Relaxed structures from a DFT study of these cases:
- MoOCl4 adsorbed on amorphous Al2O3 with 7.2 F per nm²
- the reaction MoOCl4 → MoOCl3* + Cl* on amorphous Al2O3 with 7.2 F per nm²
- the reaction F* + MoOCl4 → Cl* + MoOFCl3 on amorphous Al2O3 with 7.2 F per nm²
- the reaction F* + MoOCl4 → MoOFCl4* (bound by one of its O in the place of that F) on amorphous Al2O3 with 7.2 F per nm²

They can include metastable forms and reference structures, such as a clean host or a free molecule. Learned potentials proposed many of the starting structures, and made any amorphous part.

A slab (36 Al, 4 Cl, 8 F, 6 H, 1 Mo and 54 O atoms), relaxed in r2SCAN+rVV10 with the first 52 atoms held:
109
Lattice="10.3634 0 0 -0.0736 10.699 0 0 0 30" pbc="T T F"
H 0.559 4.656 6
H 9.607 0.713 6.198
H 5.632 10.403 6.731
O 0.467 5.129 6.828
O 9.748 10.666 6.761
H 9.216 6.821 7.071
O 5.081 10.394 7.52
H 5.85 3.325 7.611
H 1.074 0.032 7.696
O 8.667 6.339 7.703
O 9.895 2.857 7.856
O 7.309 9.059 7.923
O 7.394 1.112 8.008
O 5.21 2.731 8.013
O 2.407 3.369 8.13
Al 9.449 4.684 8.081
Al 1.776 5.05 8.104
O 2.843 6.349 8.106
Al 8.641 10.293 8.097
O 1.708 0.529 8.281
Al 1.059 2.227 8.485
Al 5.694 1.061 8.626
O 7.882 4.029 8.639
O 9.609 8.793 8.656
Al 8.473 2.212 8.85
Al 5.698 9.097 8.78
Al 8.071 7.672 8.858
O 3.776 9.044 9.201
Al 3.864 3.176 9.336
O 0.419 4.942 9.326
O 9.387 0.712 9.424
Al 3.141 7.388 9.432
O 4.031 1.361 9.509
O 6.329 7.542 9.528
Al 2.936 10.63 9.5
O 5.972 10.427 9.972
Al 6.879 4.149 10.114
O 0.801 2.328 10.245
O 5.134 4.168 10.174
Al 10.305 8.272 10.16
O 1.593 7.613 10.329
O 9.011 7.104 10.36
O 7.605 2.534 10.503
O 2.728 4.054 10.619
Al 0.226 0.58 10.739
O 4.096 6.629 10.674
Al 0.954 4.024 10.782
O 1.936 10.629 10.955
O 7.274 5.504 11.122
Al 5.875 6.843 11.183
O 9.971 9.604 11.252
Al 4.009 4.947 11.604
Al 8.877 5.945 11.698
Al 5.902 10.089 11.684
O 10.065 4.605 11.876
Al 8.137 1.844 12.038
Al 1.987 7.245 12.043
O 9.811 1.259 12.24
O 6.348 8.366 12.207
O 7.025 0.558 12.475
O 2.48 5.633 12.522
O 5.215 5.712 12.647
O 0.31 7.451 12.658
Al 2.602 10.428 12.693
O 4.468 10.547 12.665
Al 10.082 9.143 12.906
O 2.768 8.535 12.98
O 8.056 3.239 13.105
O 2.31 1.428 13.347
O 5.243 2.467 13.323
O 8.627 5.937 13.496
O 0.895 10.193 13.601
Al 9.543 4.308 13.692
Al 0.456 1.211 13.766
Al 5.74 0.69 13.934
F 0.403 3.005 13.91
Al 7.059 8.421 13.94
O 8.845 8.55 13.973
Al 3.631 2.33 14.065
Al 6.663 3.155 14.207
Al 2.27 5.23 14.264
Al 9.961 6.951 14.347
Al 5.144 5.921 14.391
O 0.561 5.433 14.463
O 3.256 3.896 14.555
O 6.613 9.953 14.644
Al 2.766 8.135 14.724
O 6.488 7.028 14.841
O 3.476 6.521 14.852
O 6.178 4.617 15.007
F 4.29 1.034 15.078
O 9.508 1.18 15.103
O 6.863 1.661 15.094
F 1.065 7.875 15.152
O 8.749 4.112 15.365
Al 7.919 0.313 15.499
Al 7.644 5.614 15.467
F 3.425 9.327 15.628
F 9.012 6.742 15.855
Al 9.491 2.7 16.133
F 0.688 2.921 16.644
F 8.097 10.325 16.978
F 8.409 2.444 17.441
Cl 7.133 5.602 17.736
Cl 5.523 2.834 17.85
Mo 7.275 3.431 19.149
Cl 9.376 4.217 19.508
Cl 7.576 1.435 20.107
O 6.479 4.218 20.361

A slab (36 Al, 4 Cl, 8 F, 6 H, 1 Mo and 54 O atoms), relaxed in r2SCAN+rVV10 with the first 52 atoms held:
109
Lattice="10.3634 0 0 -0.0736 10.699 0 0 0 30" pbc="T T F"
H 0.559 4.656 6
H 9.607 0.713 6.198
H 5.632 10.403 6.731
O 0.467 5.129 6.828
O 9.748 10.666 6.761
H 9.216 6.821 7.071
O 5.081 10.394 7.52
H 5.85 3.325 7.611
H 1.074 0.032 7.696
O 8.667 6.339 7.703
O 9.895 2.857 7.856
O 7.309 9.059 7.923
O 7.394 1.112 8.008
O 5.21 2.731 8.013
O 2.407 3.369 8.13
Al 9.449 4.684 8.081
Al 1.776 5.05 8.104
O 2.843 6.349 8.106
Al 8.641 10.293 8.097
O 1.708 0.529 8.281
Al 1.059 2.227 8.485
Al 5.694 1.061 8.626
O 7.882 4.029 8.639
O 9.609 8.793 8.656
Al 8.473 2.212 8.85
Al 5.698 9.097 8.78
Al 8.071 7.672 8.858
O 3.776 9.044 9.201
Al 3.864 3.176 9.336
O 0.419 4.942 9.326
O 9.387 0.712 9.424
Al 3.141 7.388 9.432
O 4.031 1.361 9.509
O 6.329 7.542 9.528
Al 2.936 10.63 9.5
O 5.972 10.427 9.972
Al 6.879 4.149 10.114
O 0.801 2.328 10.245
O 5.134 4.168 10.174
Al 10.305 8.272 10.16
O 1.593 7.613 10.329
O 9.011 7.104 10.36
O 7.605 2.534 10.503
O 2.728 4.054 10.619
Al 0.226 0.58 10.739
O 4.096 6.629 10.674
Al 0.954 4.024 10.782
O 1.936 10.629 10.955
O 7.274 5.504 11.122
Al 5.875 6.843 11.183
O 9.971 9.604 11.252
Al 4.009 4.947 11.604
Al 8.881 5.931 11.702
Al 5.888 10.101 11.68
O 10.067 4.587 11.892
Al 1.999 7.237 12.037
Al 8.129 1.853 12.05
O 9.807 1.269 12.232
O 6.338 8.388 12.203
O 7.006 0.573 12.471
O 2.487 5.626 12.534
O 5.215 5.716 12.646
O 0.319 7.439 12.648
Al 2.6 10.434 12.687
O 4.459 10.562 12.662
Al 10.085 9.137 12.9
O 2.777 8.532 12.972
O 8.042 3.243 13.129
O 2.289 1.436 13.332
O 5.212 2.512 13.32
O 8.622 5.912 13.508
O 0.906 10.18 13.59
Al 9.526 4.292 13.734
Al 0.44 1.193 13.757
Al 5.744 0.713 13.927
Al 7.062 8.485 13.933
O 8.843 8.53 13.94
F 0.37 2.982 14
Al 3.606 2.333 14.066
Al 6.631 3.193 14.222
Al 2.263 5.224 14.275
Al 9.961 6.943 14.317
Al 5.15 5.97 14.383
O 0.55 5.42 14.471
O 3.187 3.865 14.619
Al 2.751 8.137 14.711
O 6.615 10.001 14.681
O 6.488 7.078 14.802
O 3.473 6.528 14.852
O 6.159 4.663 15.037
F 4.27 1.026 15.058
O 9.497 1.11 15.058
O 6.813 1.687 15.083
F 1.055 7.867 15.141
O 8.689 4.086 15.434
Al 7.627 5.668 15.481
F 3.364 9.331 15.648
Al 7.891 0.386 15.652
F 9.042 6.752 15.828
Al 9.377 2.601 16.141
F 8.128 9.794 16.793
F 0.45 2.876 16.905
F 8.272 1.675 17.117
Cl 7.076 6.035 17.687
Cl 5.506 8.855 17.655
Cl 9.625 7.947 18.512
Mo 7.47 8.549 18.692
Cl 7.732 10.57 19.61
O 7.014 7.766 20.07

A slab (36 Al, 4 Cl, 8 F, 6 H, 1 Mo and 54 O atoms), relaxed in r2SCAN+rVV10 with the first 52 atoms held:
109
Lattice="10.3634 0 0 -0.0736 10.699 0 0 0 30" pbc="T T F"
H 0.559 4.656 6
H 9.607 0.713 6.198
H 5.632 10.403 6.731
O 0.467 5.129 6.828
O 9.748 10.666 6.761
H 9.216 6.821 7.071
O 5.081 10.394 7.52
H 5.85 3.325 7.611
H 1.074 0.032 7.696
O 8.667 6.339 7.703
O 9.895 2.857 7.856
O 7.309 9.059 7.923
O 7.394 1.112 8.008
O 5.21 2.731 8.013
O 2.407 3.369 8.13
Al 9.449 4.684 8.081
Al 1.776 5.05 8.104
O 2.843 6.349 8.106
Al 8.641 10.293 8.097
O 1.708 0.529 8.281
Al 1.059 2.227 8.485
Al 5.694 1.061 8.626
O 7.882 4.029 8.639
O 9.609 8.793 8.656
Al 8.473 2.212 8.85
Al 5.698 9.097 8.78
Al 8.071 7.672 8.858
O 3.776 9.044 9.201
Al 3.864 3.176 9.336
O 0.419 4.942 9.326
O 9.387 0.712 9.424
Al 3.141 7.388 9.432
O 4.031 1.361 9.509
O 6.329 7.542 9.528
Al 2.936 10.63 9.5
O 5.972 10.427 9.972
Al 6.879 4.149 10.114
O 0.801 2.328 10.245
O 5.134 4.168 10.174
Al 10.305 8.272 10.16
O 1.593 7.613 10.329
O 9.011 7.104 10.36
O 7.605 2.534 10.503
O 2.728 4.054 10.619
Al 0.226 0.58 10.739
O 4.096 6.629 10.674
Al 0.954 4.024 10.782
O 1.936 10.629 10.955
O 7.274 5.504 11.122
Al 5.875 6.843 11.183
O 9.971 9.604 11.252
Al 4.009 4.947 11.604
Al 8.882 5.944 11.69
Al 5.892 10.091 11.683
O 10.06 4.603 11.875
Al 8.13 1.836 12.042
Al 1.98 7.234 12.045
O 9.81 1.269 12.222
O 6.342 8.375 12.209
O 7.02 0.552 12.474
O 2.477 5.628 12.538
O 5.22 5.699 12.647
O 0.293 7.426 12.653
Al 2.603 10.423 12.689
O 4.462 10.546 12.662
Al 10.068 9.131 12.903
O 2.756 8.53 12.977
O 8.049 3.239 13.107
O 2.31 1.42 13.344
O 5.237 2.479 13.312
O 8.611 5.893 13.506
O 0.891 10.178 13.585
Al 0.454 1.197 13.744
Al 9.577 4.261 13.681
Al 5.75 0.685 13.947
F 0.452 3.004 13.885
O 8.834 8.493 13.947
Al 7.045 8.483 13.96
Al 3.629 2.329 14.058
Al 6.645 3.147 14.211
Al 2.261 5.238 14.301
O 0.536 5.424 14.448
Al 5.111 5.921 14.386
Al 9.969 6.962 14.37
O 3.272 3.909 14.543
Al 2.752 8.153 14.724
O 6.593 9.986 14.687
O 3.473 6.546 14.841
O 6.479 7.032 14.782
O 9.512 1.184 15.017
O 6.192 4.638 15.025
F 4.284 1.037 15.068
O 6.839 1.667 15.093
Al 7.688 5.64 15.125
F 1.046 7.868 15.153
O 8.726 4.085 15.367
F 3.384 9.353 15.631
Al 7.934 0.368 15.656
F 8.938 6.678 15.861
Al 9.374 2.625 16.121
F 0.623 2.854 16.621
F 8.336 9.842 16.673
F 8.333 1.748 17.147
Cl 1.936 5.482 17.405
Cl 3.366 2.648 17.829
Mo 1.456 3.572 18.68
Cl 9.607 4.334 18.708
Cl 0.705 1.51 19.294
O 1.969 4.14 20.141

A slab (36 Al, 4 Cl, 8 F, 6 H, 1 Mo and 54 O atoms), relaxed in r2SCAN+rVV10 with the first 52 atoms held:
109
Lattice="10.3634 0 0 -0.0736 10.699 0 0 0 30" pbc="T T F"
H 0.559 4.656 6
H 9.607 0.713 6.198
H 5.632 10.403 6.731
O 0.467 5.129 6.828
O 9.748 10.666 6.761
H 9.216 6.821 7.071
O 5.081 10.394 7.52
H 5.85 3.325 7.611
H 1.074 0.032 7.696
O 8.667 6.339 7.703
O 9.895 2.857 7.856
O 7.309 9.059 7.923
O 7.394 1.112 8.008
O 5.21 2.731 8.013
O 2.407 3.369 8.13
Al 9.449 4.684 8.081
Al 1.776 5.05 8.104
O 2.843 6.349 8.106
Al 8.641 10.293 8.097
O 1.708 0.529 8.281
Al 1.059 2.227 8.485
Al 5.694 1.061 8.626
O 7.882 4.029 8.639
O 9.609 8.793 8.656
Al 8.473 2.212 8.85
Al 5.698 9.097 8.78
Al 8.071 7.672 8.858
O 3.776 9.044 9.201
Al 3.864 3.176 9.336
O 0.419 4.942 9.326
O 9.387 0.712 9.424
Al 3.141 7.388 9.432
O 4.031 1.361 9.509
O 6.329 7.542 9.528
Al 2.936 10.63 9.5
O 5.972 10.427 9.972
Al 6.879 4.149 10.114
O 0.801 2.328 10.245
O 5.134 4.168 10.174
Al 10.305 8.272 10.16
O 1.593 7.613 10.329
O 9.011 7.104 10.36
O 7.605 2.534 10.503
O 2.728 4.054 10.619
Al 0.226 0.58 10.739
O 4.096 6.629 10.674
Al 0.954 4.024 10.782
O 1.936 10.629 10.955
O 7.274 5.504 11.122
Al 5.875 6.843 11.183
O 9.971 9.604 11.252
Al 4.009 4.947 11.604
Al 8.878 5.944 11.708
Al 5.892 10.092 11.683
O 10.068 4.607 11.889
Al 8.133 1.84 12.044
Al 1.986 7.236 12.039
O 9.812 1.267 12.228
O 6.343 8.378 12.21
O 7.016 0.558 12.472
O 2.482 5.625 12.528
O 5.215 5.713 12.642
O 0.304 7.432 12.654
Al 2.603 10.429 12.685
O 4.461 10.551 12.661
Al 10.075 9.138 12.903
O 2.767 8.528 12.973
O 8.054 3.239 13.111
O 2.304 1.427 13.333
O 5.223 2.488 13.306
O 8.612 5.9 13.533
O 0.903 10.179 13.587
Al 9.556 4.275 13.712
Al 0.452 1.199 13.752
Al 5.75 0.692 13.94
F 0.429 3.002 13.927
O 8.838 8.514 13.942
Al 7.054 8.486 13.956
Al 3.621 2.329 14.057
Al 6.642 3.162 14.198
Al 2.265 5.223 14.268
Al 5.137 5.946 14.377
Al 9.969 6.958 14.351
O 0.556 5.43 14.473
O 3.226 3.88 14.59
Al 2.754 8.141 14.712
O 6.597 9.993 14.69
O 3.47 6.528 14.846
O 6.484 7.055 14.808
O 9.525 1.166 15.047
O 6.177 4.643 14.993
F 4.277 1.034 15.066
O 6.826 1.678 15.08
F 1.057 7.876 15.151
Al 7.678 5.639 15.307
O 8.729 4.085 15.396
F 3.395 9.325 15.642
Al 7.923 0.4 15.668
F 9.017 6.737 15.855
Al 9.425 2.627 16.143
F 0.525 2.95 16.841
F 8.229 9.893 16.762
F 8.302 1.793 17.137
O 7.172 5.741 17.232
Cl 5.473 8.488 17.726
Cl 4.284 5.598 18.001
Mo 6.325 6.559 18.455
Cl 8.064 7.73 19.319
Cl 6.279 5.383 20.393

A slab (36 Al, 4 Cl, 8 F, 6 H, 1 Mo and 54 O atoms), relaxed in r2SCAN+rVV10 with the first 52 atoms held:
109
Lattice="10.3634 0 0 -0.0736 10.699 0 0 0 30" pbc="T T F"
H 0.559 4.656 6
H 9.607 0.713 6.198
H 5.632 10.403 6.731
O 0.467 5.129 6.828
O 9.748 10.666 6.761
H 9.216 6.821 7.071
O 5.081 10.394 7.52
H 5.85 3.325 7.611
H 1.074 0.032 7.696
O 8.667 6.339 7.703
O 9.895 2.857 7.856
O 7.309 9.059 7.923
O 7.394 1.112 8.008
O 5.21 2.731 8.013
O 2.407 3.369 8.13
Al 9.449 4.684 8.081
Al 1.776 5.05 8.104
O 2.843 6.349 8.106
Al 8.641 10.293 8.097
O 1.708 0.529 8.281
Al 1.059 2.227 8.485
Al 5.694 1.061 8.626
O 7.882 4.029 8.639
O 9.609 8.793 8.656
Al 8.473 2.212 8.85
Al 5.698 9.097 8.78
Al 8.071 7.672 8.858
O 3.776 9.044 9.201
Al 3.864 3.176 9.336
O 0.419 4.942 9.326
O 9.387 0.712 9.424
Al 3.141 7.388 9.432
O 4.031 1.361 9.509
O 6.329 7.542 9.528
Al 2.936 10.63 9.5
O 5.972 10.427 9.972
Al 6.879 4.149 10.114
O 0.801 2.328 10.245
O 5.134 4.168 10.174
Al 10.305 8.272 10.16
O 1.593 7.613 10.329
O 9.011 7.104 10.36
O 7.605 2.534 10.503
O 2.728 4.054 10.619
Al 0.226 0.58 10.739
O 4.096 6.629 10.674
Al 0.954 4.024 10.782
O 1.936 10.629 10.955
O 7.274 5.504 11.122
Al 5.875 6.843 11.183
O 9.971 9.604 11.252
Al 4.009 4.947 11.604
Al 8.883 5.93 11.696
Al 5.89 10.098 11.68
O 10.067 4.583 11.888
Al 8.127 1.855 12.05
Al 1.996 7.239 12.04
O 9.803 1.271 12.231
O 6.34 8.387 12.212
O 7.002 0.575 12.473
O 2.486 5.627 12.534
O 5.215 5.718 12.648
O 0.321 7.445 12.652
Al 2.596 10.434 12.688
O 4.459 10.559 12.663
Al 10.086 9.137 12.903
O 2.773 8.535 12.978
O 8.033 3.248 13.123
O 2.283 1.44 13.324
O 5.196 2.517 13.305
O 8.626 5.923 13.485
O 0.902 10.187 13.594
Al 9.515 4.305 13.731
Al 0.437 1.201 13.752
Al 5.734 0.714 13.921
Al 7.065 8.478 13.944
F 0.362 2.99 13.997
O 8.846 8.535 13.952
Al 3.595 2.339 14.061
Al 6.612 3.204 14.2
Al 2.255 5.227 14.276
Al 9.943 6.942 14.321
Al 5.149 5.977 14.384
O 0.543 5.425 14.473
O 3.17 3.862 14.627
Al 2.743 8.136 14.717
O 6.63 10.008 14.689
O 6.488 7.076 14.825
O 3.468 6.528 14.852
F 4.262 1.027 15.05
O 6.143 4.659 15.036
O 9.494 1.13 15.06
O 6.793 1.703 15.07
F 1.047 7.871 15.146
O 8.687 4.094 15.43
Al 7.886 0.429 15.632
Al 7.601 5.644 15.553
F 3.377 9.318 15.658
F 9.015 6.74 15.832
Al 9.384 2.624 16.143
F 8.162 9.887 16.827
F 0.455 2.882 16.916
F 8.256 1.722 17.112
Cl 5.676 8.793 17.534
Cl 7.064 5.878 17.74
O 9.111 7.991 18.161
Mo 7.644 8.61 18.603
Cl 8.027 10.544 19.637
Cl 7.121 7.576 20.507

A slab (36 Al, 4 Cl, 8 F, 6 H, 1 Mo and 54 O atoms), relaxed in r2SCAN+rVV10 with the first 52 atoms held:
109
Lattice="10.3634 0 0 -0.0736 10.699 0 0 0 30" pbc="T T F"
H 0.559 4.656 6
H 9.607 0.713 6.198
H 5.632 10.403 6.731
O 0.467 5.129 6.828
O 9.748 10.666 6.761
H 9.216 6.821 7.071
O 5.081 10.394 7.52
H 5.85 3.325 7.611
H 1.074 0.032 7.696
O 8.667 6.339 7.703
O 9.895 2.857 7.856
O 7.309 9.059 7.923
O 7.394 1.112 8.008
O 5.21 2.731 8.013
O 2.407 3.369 8.13
Al 9.449 4.684 8.081
Al 1.776 5.05 8.104
O 2.843 6.349 8.106
Al 8.641 10.293 8.097
O 1.708 0.529 8.281
Al 1.059 2.227 8.485
Al 5.694 1.061 8.626
O 7.882 4.029 8.639
O 9.609 8.793 8.656
Al 8.473 2.212 8.85
Al 5.698 9.097 8.78
Al 8.071 7.672 8.858
O 3.776 9.044 9.201
Al 3.864 3.176 9.336
O 0.419 4.942 9.326
O 9.387 0.712 9.424
Al 3.141 7.388 9.432
O 4.031 1.361 9.509
O 6.329 7.542 9.528
Al 2.936 10.63 9.5
O 5.972 10.427 9.972
Al 6.879 4.149 10.114
O 0.801 2.328 10.245
O 5.134 4.168 10.174
Al 10.305 8.272 10.16
O 1.593 7.613 10.329
O 9.011 7.104 10.36
O 7.605 2.534 10.503
O 2.728 4.054 10.619
Al 0.226 0.58 10.739
O 4.096 6.629 10.674
Al 0.954 4.024 10.782
O 1.936 10.629 10.955
O 7.274 5.504 11.122
Al 5.875 6.843 11.183
O 9.971 9.604 11.252
Al 4.009 4.947 11.604
Al 8.882 5.932 11.699
Al 5.889 10.098 11.68
O 10.067 4.586 11.889
Al 8.128 1.853 12.049
Al 1.997 7.24 12.042
O 9.804 1.27 12.231
O 6.341 8.388 12.209
O 7.002 0.574 12.473
O 2.486 5.627 12.533
O 5.215 5.717 12.644
O 0.319 7.444 12.653
Al 2.596 10.432 12.688
O 4.458 10.557 12.661
Al 10.085 9.137 12.903
O 2.774 8.534 12.981
O 8.036 3.246 13.123
O 2.282 1.437 13.322
O 5.194 2.514 13.298
O 8.627 5.921 13.496
O 0.901 10.185 13.594
Al 9.521 4.302 13.73
Al 0.438 1.199 13.753
Al 5.732 0.71 13.922
Al 7.064 8.482 13.942
F 0.366 2.988 13.995
O 8.846 8.536 13.953
Al 3.595 2.337 14.057
Al 6.61 3.2 14.192
Al 2.26 5.227 14.276
Al 9.951 6.945 14.326
Al 5.151 5.973 14.38
O 0.547 5.427 14.475
O 3.172 3.861 14.622
Al 2.758 8.137 14.723
O 6.627 10.009 14.687
O 6.496 7.068 14.805
O 3.473 6.524 14.851
F 4.26 1.026 15.047
O 6.148 4.656 15.024
O 9.494 1.128 15.059
O 6.789 1.703 15.069
F 1.058 7.872 15.149
O 8.697 4.097 15.428
Al 7.611 5.646 15.516
Al 7.883 0.432 15.633
F 3.406 9.309 15.664
F 9.019 6.752 15.84
Al 9.393 2.626 16.14
F 8.115 9.897 16.844
F 0.471 2.885 16.9
F 8.263 1.735 17.111
O 6.019 8.528 17.197
Cl 7.052 5.861 17.715
Mo 7.118 8.62 18.428
Cl 9.296 8.064 18.565
Cl 6.891 10.643 19.339
Cl 6.161 7.654 20.198

A slab (36 Al, 4 Cl, 8 F, 6 H, 1 Mo and 54 O atoms), relaxed in r2SCAN+rVV10 with the first 52 atoms held:
109
Lattice="10.3634 0 0 -0.0736 10.699 0 0 0 30" pbc="T T F"
H 0.559 4.656 6
H 9.607 0.713 6.198
H 5.632 10.403 6.731
O 0.467 5.129 6.828
O 9.748 10.666 6.761
H 9.216 6.821 7.071
O 5.081 10.394 7.52
H 5.85 3.325 7.611
H 1.074 0.032 7.696
O 8.667 6.339 7.703
O 9.895 2.857 7.856
O 7.309 9.059 7.923
O 7.394 1.112 8.008
O 5.21 2.731 8.013
O 2.407 3.369 8.13
Al 9.449 4.684 8.081
Al 1.776 5.05 8.104
O 2.843 6.349 8.106
Al 8.641 10.293 8.097
O 1.708 0.529 8.281
Al 1.059 2.227 8.485
Al 5.694 1.061 8.626
O 7.882 4.029 8.639
O 9.609 8.793 8.656
Al 8.473 2.212 8.85
Al 5.698 9.097 8.78
Al 8.071 7.672 8.858
O 3.776 9.044 9.201
Al 3.864 3.176 9.336
O 0.419 4.942 9.326
O 9.387 0.712 9.424
Al 3.141 7.388 9.432
O 4.031 1.361 9.509
O 6.329 7.542 9.528
Al 2.936 10.63 9.5
O 5.972 10.427 9.972
Al 6.879 4.149 10.114
O 0.801 2.328 10.245
O 5.134 4.168 10.174
Al 10.305 8.272 10.16
O 1.593 7.613 10.329
O 9.011 7.104 10.36
O 7.605 2.534 10.503
O 2.728 4.054 10.619
Al 0.226 0.58 10.739
O 4.096 6.629 10.674
Al 0.954 4.024 10.781
O 1.936 10.629 10.955
O 7.274 5.504 11.122
Al 5.875 6.843 11.183
O 9.971 9.604 11.252
Al 4.009 4.947 11.604
Al 5.942 10.079 11.648
Al 8.882 5.922 11.676
O 10.036 4.567 11.875
Al 1.96 7.372 12.035
Al 8.141 1.834 12.054
O 6.394 8.403 12.209
O 9.823 1.24 12.261
O 2.36 5.766 12.345
O 7.027 0.541 12.495
O 5.269 5.812 12.585
O 4.482 10.518 12.588
O 0.294 7.495 12.691
Al 2.607 10.428 12.707
Al 10.045 9.177 12.917
O 2.808 8.547 13.05
O 8.102 3.16 13.204
O 2.381 1.39 13.403
O 3.547 3.971 13.402
O 8.669 5.914 13.508
O 0.915 10.169 13.583
Al 9.615 4.236 13.697
Al 0.526 1.19 13.792
O 5.474 2.305 13.79
Al 5.634 0.536 13.898
F 0.506 2.986 13.876
Al 7.065 8.496 13.937
Al 2.339 5.125 13.969
O 8.837 8.576 14.012
Al 3.68 2.367 14.151
Al 5.173 5.879 14.306
O 0.643 5.366 14.411
Al 10.07 6.928 14.364
Al 6.883 3.081 14.529
O 6.657 10.052 14.702
O 3.484 6.334 14.772
O 6.497 7.055 14.765
Al 2.834 7.991 14.75
F 4.256 0.747 15.033
O 6.236 4.654 15.042
O 9.66 1.112 15.144
Al 7.721 5.691 15.111
F 1.122 7.814 15.195
O 8.723 4.131 15.369
Al 8.089 0.214 15.575
F 2.95 3.015 15.63
O 7.39 1.85 15.691
F 9.013 6.697 15.843
F 3.662 8.974 15.759
Al 9.089 2.572 16.212
O 0.569 3.008 16.651
F 8.372 9.933 16.85
Cl 2.04 0.592 17.155
Mo 1.99 2.824 17.627
Cl 2.366 5.102 17.613
F 8.818 2.439 17.85
Cl 4.239 2.605 18.204
Cl 1.09 2.699 19.626

A molecule (3 Cl, 1 F, 1 Mo and 1 O atoms), relaxed in r2SCAN+rVV10:
6
pbc="F F F"
F -1.671 0.036 -0.871
Mo -0.071 -0.011 0.074
O -0.526 -0.208 1.649
Cl 2.203 0.059 0.215
Cl -0.05 2.241 -0.284
Cl 0.117 -2.117 -0.783
